Relaxed crystal structures

Nb3MoB8 (P6/mmm), relaxed in r2SCAN:
{"group": "P6/mmm", "cell": {"a": 6.154, "c": 3.336}, "sites": [["Mo", "1a", 0, 0, 0], ["Nb", "3f", 0.5, 0, 0], ["B", "2d", "1/3", "2/3", 0.5], ["B", "6m", 0.1653, 0.3306, 0.5]]}

NbTcB3 (Cmcm), relaxed in r2SCAN:
{"group": "Cmcm", "cell": {"a": 3.389, "b": 18.571, "c": 3.022}, "sites": [["Nb", "4c", 0, 0.4269, 0.25], ["Tc", "4c", 0, 0.6996, 0.25], ["B", "4c", 0, 0.0241, 0.25], ["B", "4c", 0, 0.1232, 0.25], ["B", "4c", 0, 0.8237, 0.25]]}

Nb2MoTcB6 (Amm2), relaxed in r2SCAN:
{"group": "Amm2", "cell": {"a": 3.071, "b": 3.28, "c": 19.038}, "sites": [["Nb", "2a", 0, 0, 0.428], ["Nb", "2b", 0.5, 0, 0.5714], ["Tc", "2a", 0, 0, 0.6981], ["Mo", "2b", 0.5, 0, 0.2979], ["B", "2a", 0, 0, 0.0235], ["B", "2b", 0.5, 0, 0.9764], ["B", "2a", 0, 0, 0.1197], ["B", "2b", 0.5, 0, 0.8804], ["B", "2a", 0, 0, 0.8275], ["B", "2b", 0.5, 0, 0.1715]]}

NbRuB2 (Pmc21), relaxed in PBEsol:
{"group": "Pmc2_1", "cell": {"a": 2.965, "b": 4.586, "c": 6.108}, "sites": [["Nb", "2a", 0, 0.8777, 0.177], ["Ru", "2b", 0.5, 0.3718, 0.3177], ["B", "2a", 0, 0.3697, 0.0294], ["B", "2b", 0.5, 0.82, 0.4768]]}

Zr2Nb3MoB12 (P6/mmm), relaxed in r2SCAN:
{"group": "P6/mmm", "cell": {"a": 3.119, "c": 20.234}, "sites": [["Mo", "1a", 0, 0, 0], ["Nb", "2e", 0, 0, 0.1583], ["Zr", "2e", 0, 0, 0.3299], ["Nb", "1b", 0, 0, 0.5], ["B", "4h", "1/3", "2/3", 0.079], ["B", "4h", "1/3", "2/3", 0.2422], ["B", "4h", "1/3", "2/3", 0.4178]]}

Nb3VB8 (P6/mmm), relaxed in r2SCAN:
{"group": "P6/mmm", "cell": {"a": 3.075, "c": 12.996}, "sites": [["V", "1a", 0, 0, 0], ["Nb", "2e", 0, 0, 0.2423], ["Nb", "1b", 0, 0, 0.5], ["B", "4h", "1/3", "2/3", 0.114], ["B", "4h", "1/3", "2/3", 0.3709]]}

Nb3Mo2B12 (R-3m), relaxed in r2SCAN:
{"group": "R-3m", "cell": {"a": 5.295, "c": 19.365}, "sites": [["Nb", "3b", 0, 0, 0.5], ["Nb", "6c", 0, 0, 0.1636], ["Mo", "6c", 0, 0, 0.3337], ["B", "36i", 0.3302, -0.0001, 0.08]]}

Nb2ReB2 (P4/mbm), relaxed in PBEsol:
{"group": "P4/mbm", "cell": {"a": 6.001, "c": 3.278}, "sites": [["Re", "2a", 0, 0, 0], ["Nb", "4h", 0.1756, 0.6756, 0.5], ["B", "4g", 0.3875, 0.8875, 0]]}

ScNb4MoB12 (P6/mmm), relaxed in r2SCAN:
{"group": "P6/mmm", "cell": {"a": 3.096, "c": 20.038}, "sites": [["Mo", "1a", 0, 0, 0], ["Nb", "2e", 0, 0, 0.162], ["Nb", "2e", 0, 0, 0.327], ["Sc", "1b", 0, 0, 0.5], ["B", "4h", "1/3", "2/3", 0.0806], ["B", "4h", "1/3", "2/3", 0.2457], ["B", "4h", "1/3", "2/3", 0.4127]]}
